Relaxed structures: Pm-3m PrMg(110) on I-42d AgAlTe2(101)

6 cells of PrMg(110) on 3 of AgAlTe2(101), with [001] along [1-3-1]; the film is strained by +0.4% and −0.7% in the plane and +0.3% along its normal. The learned potential PET-MAD placed the film on the substrate, for up to three pairs of terminations. DFT then relaxed up to 6 Å on each side of the interface, with the rest of the substrate held and the rest of the film rigid, and the same atoms of each slab alone.

The interface (24 Ag, 24 Al, 30 Mg, 30 Pr and 48 Te atoms), relaxed in r2SCAN+rVV10:
156
Lattice="9.5066 6.7986 0 -9.5066 6.7986 0 0 0 48" pbc="T T F"
Te -7.851 7.977 6.994
Te -1.513 7.977 6.994
Te 4.825 7.977 6.994
Te -4.704 5.383 7.952
Te 1.634 5.383 7.952
Te -1.535 12.182 7.952
Al -3.585 3.091 8.246
Al 2.753 3.091 8.246
Al -0.416 9.89 8.246
Al 0.004 0.51 8.87
Al -3.165 7.308 8.87
Al 3.173 7.308 8.87
Te -1.454 2.64 9.6
Te -4.623 9.439 9.6
Te 1.715 9.439 9.6
Ag -6.191 4.862 10.248
Ag 0.147 4.862 10.248
Ag 6.484 4.862 10.248
Te -8.073 6.777 11.02
Te -1.735 6.777 11.02
Te 4.602 6.777 11.02
Ag -6.358 8.859 11.699
Ag -0.02 8.859 11.699
Ag 6.318 8.859 11.699
Te -4.753 4.203 12.542
Te 1.584 4.203 12.542
Te -1.584 11.002 12.542
Al -3.169 6.212 13.129
Al 3.169 6.212 13.129
Al 0 13.011 13.129
Te -1.456 1.482 13.83
Te -4.625 8.281 13.83
Te 1.713 8.281 13.83
Al 0 3.551 14.53
Al -3.169 10.35 14.53
Al 3.169 10.35 14.53
Te -1.584 5.56 15.118
Te 4.753 5.56 15.118
Te 1.584 12.359 15.118
Ag -6.338 7.689 15.932
Ag 0 7.689 15.932
Ag 6.338 7.689 15.932
Te 1.456 2.959 16.633
Te -1.713 9.758 16.633
Te 4.625 9.758 16.633
Ag -3.169 5.028 17.334
Ag 3.169 5.028 17.334
Ag 0 11.827 17.334
Te -4.753 7.157 18.149
Te 1.584 7.157 18.149
Te 7.922 7.157 18.149
Al 0 2.368 18.736
Al -3.169 9.166 18.736
Al 3.169 9.166 18.736
Te -1.456 4.436 19.437
Te 4.882 4.436 19.437
Te 1.713 11.235 19.437
Al -6.338 6.505 20.138
Al 0 6.505 20.138
Al 6.338 6.505 20.138
Te 1.584 1.716 20.725
Te -1.584 8.514 20.725
Te 4.753 8.514 20.725
Ag -3.169 3.845 21.539
Ag 3.169 3.845 21.539
Ag 0 10.643 21.539
Te -4.882 5.913 22.24
Te 1.456 5.913 22.24
Te 7.794 5.913 22.24
Ag 0 1.184 22.941
Ag -3.169 7.982 22.941
Ag 3.169 7.982 22.941
Te -1.525 3.332 23.65
Te -4.68 10.152 23.689
Te 1.615 10.157 23.708
Al -6.392 5.421 24.347
Al -0.042 5.376 24.316
Al 6.415 5.326 24.434
Te -1.536 7.407 25.03
Te 4.864 7.312 25.177
Te -7.883 7.392 25.304
Al -3.085 2.57 25.566
Al 3.114 2.775 25.59
Al 0.021 9.465 25.659
Te 1.789 4.973 26.104
Te -4.676 4.591 26.223
Te -1.467 11.503 26.559
Ag -2.5 6.325 27.491
Te 1.491 8.316 27.491
Te -4.872 9.373 27.721
Te -1.688 2.254 27.761
Ag 4.838 6.475 28.012
Ag 2.447 10.995 27.987
Ag -5.42 6.522 28.311
Ag -1.438 8.79 28.324
Ag 1.439 3.509 28.417
Pr -9.11 6.701 28.689
Pr -3.404 4.237 29.685
Pr -0.01 6.349 29.662
Pr -3.045 11.038 29.681
Mg 3.244 5.172 29.919
Mg -3.223 7.489 29.944
Mg 6.664 7.557 30.015
Pr 3.363 8.562 30.02
Mg 0.324 10.097 29.955
Mg -0.265 2.877 30.307
Pr -6.474 8.559 30.307
Mg -6.561 5.227 30.383
Mg -1.399 12.135 32.397
Mg -1.594 5.216 32.482
Mg -8.203 7.255 32.581
Mg 1.57 7.436 32.57
Pr -1.524 8.664 32.587
Mg -4.603 9.884 32.602
Pr 1.643 4.108 32.717
Mg 4.822 9.898 32.658
Pr 4.787 6.396 32.753
Pr -4.718 6.47 32.799
Pr -1.654 1.851 32.872
Pr 1.632 10.769 32.882
Mg 0.046 2.932 35.468
Pr -3.123 4.065 35.468
Mg -6.292 5.198 35.468
Mg 3.215 5.198 35.468
Pr 0.046 6.331 35.468
Mg -3.123 7.464 35.468
Mg 6.384 7.464 35.468
Pr -6.292 8.597 35.468
Pr 3.215 8.597 35.468
Mg 0.046 9.73 35.468
Pr -3.123 10.863 35.468
Pr 0.046 13.129 35.468
Pr -1.538 1.794 38.276
Pr 1.631 4.06 38.276
Mg -1.536 5.195 38.3
Pr -4.707 6.326 38.276
Pr 4.8 6.326 38.276
Mg -7.873 7.461 38.3
Mg 1.633 7.461 38.3
Pr -1.538 8.592 38.276
Mg -4.705 9.727 38.3
Mg 4.802 9.727 38.3
Pr 1.631 10.858 38.276
Mg -1.536 11.994 38.3
Mg 0.055 2.915 41.011
Pr -3.116 4.048 41.026
Mg -6.283 5.181 41.011
Mg 3.224 5.181 41.011
Pr 0.053 6.314 41.026
Mg -3.114 7.448 41.011
Mg 6.393 7.448 41.011
Pr -6.285 8.58 41.026
Pr 3.222 8.58 41.026
Mg 0.055 9.714 41.011
Pr -3.116 10.846 41.026
Pr 0.053 13.112 41.026

The strained slab of Pm-3m PrMg(110) alone (30 Mg and 30 Pr atoms), relaxed in r2SCAN+rVV10:
60
Lattice="9.5066 6.7986 0 -9.5066 6.7986 0 0 0 25.6" pbc="T T F"
Mg 0.026 2.979 7.219
Mg -6.312 5.245 7.219
Mg 3.195 5.245 7.219
Mg -3.143 7.511 7.219
Mg 6.364 7.511 7.219
Mg 0.026 9.777 7.219
Pr -3.143 4.112 7.47
Pr 0.026 6.378 7.47
Pr -6.312 8.644 7.47
Pr 3.195 8.644 7.47
Pr -3.143 10.91 7.47
Pr 0.026 13.177 7.47
Pr -1.558 1.846 9.997
Pr 1.61 4.112 9.997
Pr -4.727 6.378 9.997
Pr 4.779 6.378 9.997
Pr -1.558 8.644 9.997
Pr 1.61 10.911 9.997
Mg -1.558 5.245 10.113
Mg -7.896 7.511 10.113
Mg 1.611 7.511 10.113
Mg -4.727 9.777 10.113
Mg 4.78 9.777 10.113
Mg -1.558 12.043 10.113
Mg 0.023 2.984 12.801
Pr -3.146 4.117 12.801
Mg -6.315 5.25 12.801
Mg 3.192 5.25 12.801
Pr 0.023 6.383 12.801
Mg -3.146 7.516 12.801
Mg 6.361 7.516 12.801
Pr -6.315 8.649 12.801
Pr 3.192 8.649 12.801
Mg 0.023 9.782 12.801
Pr -3.146 10.915 12.801
Pr 0.023 13.182 12.801
Pr -1.561 1.846 15.61
Pr 1.608 4.112 15.61
Mg -1.559 5.247 15.633
Pr -4.73 6.378 15.61
Pr 4.777 6.378 15.61
Mg -7.897 7.514 15.633
Mg 1.61 7.514 15.633
Pr -1.561 8.644 15.61
Mg -4.728 9.78 15.633
Mg 4.779 9.78 15.633
Pr 1.608 10.911 15.61
Mg -1.559 12.046 15.633
Mg 0.032 2.968 18.344
Mg -6.306 5.234 18.344
Mg 3.2 5.234 18.344
Mg -3.137 7.5 18.344
Mg 6.369 7.5 18.344
Mg 0.032 9.766 18.344
Pr -3.139 4.1 18.359
Pr 0.03 6.366 18.359
Pr -6.308 8.632 18.359
Pr 3.198 8.632 18.359
Pr -3.139 10.899 18.359
Pr 0.029 13.165 18.359

The interface (24 Ag, 24 Al, 30 Mg, 30 Pr and 48 Te atoms), relaxed in r2SCAN+rVV10:
156
Lattice="9.5066 6.7986 0 -9.5066 6.7986 0 0 0 48" pbc="T T F"
Te -2.223 3.923 6.919
Te 4.115 3.923 6.919
Te 0.946 10.721 6.919
Ag -0.236 2.425 7.737
Ag -3.405 9.223 7.737
Ag 2.933 9.223 7.737
Ag -6.717 5.281 8.389
Ag -0.379 5.281 8.389
Ag 5.958 5.281 8.389
Te -7.758 7.901 8.849
Te -1.42 7.901 8.849
Te 4.918 7.901 8.849
Al -3.079 3.264 9.266
Al 3.259 3.264 9.266
Al 0.09 10.063 9.266
Te -4.579 5.293 10.089
Te 1.759 5.293 10.089
Te -1.41 12.092 10.089
Al 0.016 0.611 10.768
Al -3.153 7.41 10.768
Al 3.185 7.41 10.768
Te -1.575 2.606 11.339
Te -4.743 9.405 11.339
Te 1.594 9.405 11.339
Ag -6.338 4.735 12.171
Ag 0 4.735 12.171
Ag 6.338 4.735 12.171
Te -8.051 6.804 12.872
Te -1.713 6.804 12.872
Te 4.625 6.804 12.872
Ag -6.338 8.873 13.573
Ag 0 8.873 13.573
Ag 6.338 8.873 13.573
Te -4.753 4.203 14.387
Te 1.584 4.203 14.387
Te -1.584 11.002 14.387
Al -3.169 6.212 14.974
Al 3.169 6.212 14.974
Al 0 13.011 14.974
Te -1.456 1.482 15.675
Te -4.625 8.281 15.675
Te 1.713 8.281 15.675
Al 0 3.551 16.376
Al -3.169 10.35 16.376
Al 3.169 10.35 16.376
Te -1.584 5.56 16.963
Te 4.753 5.56 16.963
Te 1.584 12.359 16.963
Ag -6.338 7.689 17.778
Ag 0 7.689 17.778
Ag 6.338 7.689 17.778
Te 1.456 2.959 18.479
Te -1.713 9.758 18.479
Te 4.625 9.758 18.479
Ag -3.169 5.028 19.18
Ag 3.169 5.028 19.18
Ag 0 11.827 19.18
Te -4.753 7.157 19.994
Te 1.584 7.157 19.994
Te 7.922 7.157 19.994
Al 0 2.368 20.582
Al -3.169 9.166 20.582
Al 3.169 9.166 20.582
Te -1.456 4.436 21.282
Te 4.882 4.436 21.282
Te 1.713 11.235 21.282
Al -6.338 6.505 21.983
Al 0 6.505 21.983
Al 6.338 6.505 21.983
Te 1.584 1.716 22.57
Te -1.584 8.514 22.57
Te 4.753 8.514 22.57
Ag -0.128 10.737 23.302
Ag -3.161 3.827 23.396
Ag 3.256 3.77 23.446
Te -4.786 5.985 24.039
Te 7.832 6.076 24.044
Te 1.443 5.866 24.073
Ag 3.162 7.943 24.769
Ag -3.187 8.136 24.903
Ag 0.316 1.168 25.028
Te 1.619 10.142 25.387
Te -1.532 3.183 25.552
Te 4.626 3.355 25.898
Al 6.318 5.322 26.04
Al -6.317 5.298 26.053
Al -0.185 5.373 26.084
Te 4.75 7.196 26.969
Te -7.366 7.484 27.11
Te -1.328 7.587 27.108
Al -4.064 8.11 27.592
Te -1.085 11.931 27.63
Al -2.821 2.143 27.67
Al 0.732 9.694 27.844
Te -4.649 4.321 27.866
Te 1.384 5.077 28.172
Pr 3.438 2.926 29.347
Pr -0.091 0.959 29.468
Pr 6.316 6.114 29.749
Pr -3.105 6.163 29.883
Mg -6.519 6.37 29.916
Mg -2.774 9.556 29.922
Mg 3.176 6.444 30.012
Pr 0.126 7.633 30.104
Pr 3.109 9.799 30.137
Mg -0.221 4.258 30.304
Mg -0.025 11.19 30.257
Mg -2.984 2.598 30.371
Mg 1.609 2.148 32.31
Mg 4.839 4.381 32.311
Mg 8.041 6.668 32.539
Mg -4.619 4.422 32.616
Mg -1.486 6.594 32.809
Pr -4.685 7.789 32.788
Pr 4.782 7.791 32.808
Pr 1.687 12.365 32.782
Pr 1.716 5.509 32.894
Mg 1.566 8.943 32.894
Pr -1.567 9.978 32.869
Pr -1.477 3.234 32.971
Pr 0.075 0.972 35.545
Pr 3.244 3.238 35.545
Mg 0.075 4.371 35.545
Pr -3.094 5.505 35.545
Pr 6.413 5.505 35.545
Mg -6.263 6.638 35.545
Mg 3.244 6.638 35.545
Pr 0.075 7.771 35.545
Mg -3.094 8.904 35.545
Mg 6.413 8.904 35.545
Pr 3.244 10.037 35.545
Mg 0.075 11.17 35.545
Mg 1.662 2.103 38.378
Pr -1.509 3.234 38.354
Mg -4.676 4.369 38.378
Mg 4.831 4.369 38.378
Pr 1.66 5.5 38.354
Mg -1.507 6.635 38.378
Mg 8 6.635 38.378
Pr -4.678 7.766 38.354
Pr 4.829 7.766 38.354
Mg 1.662 8.901 38.378
Pr -1.509 10.032 38.354
Pr 1.66 12.298 38.354
Pr 0.082 0.955 41.103
Pr 3.25 3.221 41.103
Mg 0.084 4.355 41.088
Pr -3.087 5.488 41.103
Pr 6.419 5.487 41.103
Mg -6.254 6.621 41.088
Mg 3.253 6.621 41.088
Pr 0.082 7.754 41.103
Mg -3.085 8.888 41.088
Mg 6.421 8.887 41.088
Pr 3.25 10.02 41.103
Mg 0.084 11.154 41.088
